Relaxed structures: I41/amd Mo2N(001) on Fm-3m YSb(100)

1 cell of Mo2N(001) on 1 of YSb(100), with [010] along [011]; the film is strained by +2.9% and +2.9% in the plane and −2.5% along its normal. The learned potential PET-MAD placed the film on the substrate, for up to three pairs of terminations. DFT then relaxed up to 6 Å on each side of the interface, with the rest of the substrate held and the rest of the film rigid, and the same atoms of each slab alone.

The interface (12 Mo, 6 N, 4 Sb and 4 Y atoms), relaxed in r2SCAN+rVV10:
26
Lattice="4.3787 0 0 0 4.3787 0 0 0 34.56" pbc="T T F"
Sb 4.376 0.008 6.571
Y 2.186 2.198 6.819
Y 0.001 0.006 9.729
Sb 2.188 2.196 9.809
Sb 0.002 4.375 12.818
Y 2.191 2.188 12.88
Y 0.006 4.359 15.833
Sb 2.193 2.205 16.217
N 0.005 0.081 18.154
Mo 0.003 2.214 18.224
Mo 2.197 0.284 18.375
Mo 2.194 2.461 20.038
Mo 0.015 0.391 20.188
N 0.005 2.619 20.213
Mo 2.194 0.348 21.976
N 2.186 2.55 22.115
Mo 4.377 2.581 22.281
Mo 0.016 0.393 23.851
N 2.199 0.281 24.029
Mo 2.205 2.521 24.172
N 4.348 0.296 25.882
Mo 4.339 2.53 25.955
Mo 2.217 0.381 26.112
Mo 2.175 2.535 27.731
Mo 0.142 0.404 27.832
N 4.322 2.569 28.075

The strained slab of I41/amd Mo2N(001) alone (12 Mo and 6 N atoms), relaxed in r2SCAN+rVV10:
18
Lattice="4.3787 0 0 0 4.3787 0 0 0 23.04" pbc="T T F"
N 0.013 0.288 6.507
Mo 0.032 2.472 6.731
Mo 2.201 0.297 6.879
Mo 2.208 2.489 8.457
Mo 4.372 0.284 8.622
N 4.364 2.489 8.695
Mo 2.19 0.291 10.412
N 2.189 2.466 10.552
Mo 0.02 2.453 10.732
Mo 0.023 0.285 12.293
N 2.206 0.174 12.471
Mo 2.212 2.414 12.615
N 4.355 0.189 14.325
Mo 4.346 2.422 14.398
Mo 2.225 0.274 14.555
Mo 2.182 2.427 16.173
Mo 0.149 0.297 16.274
N 4.329 2.461 16.518
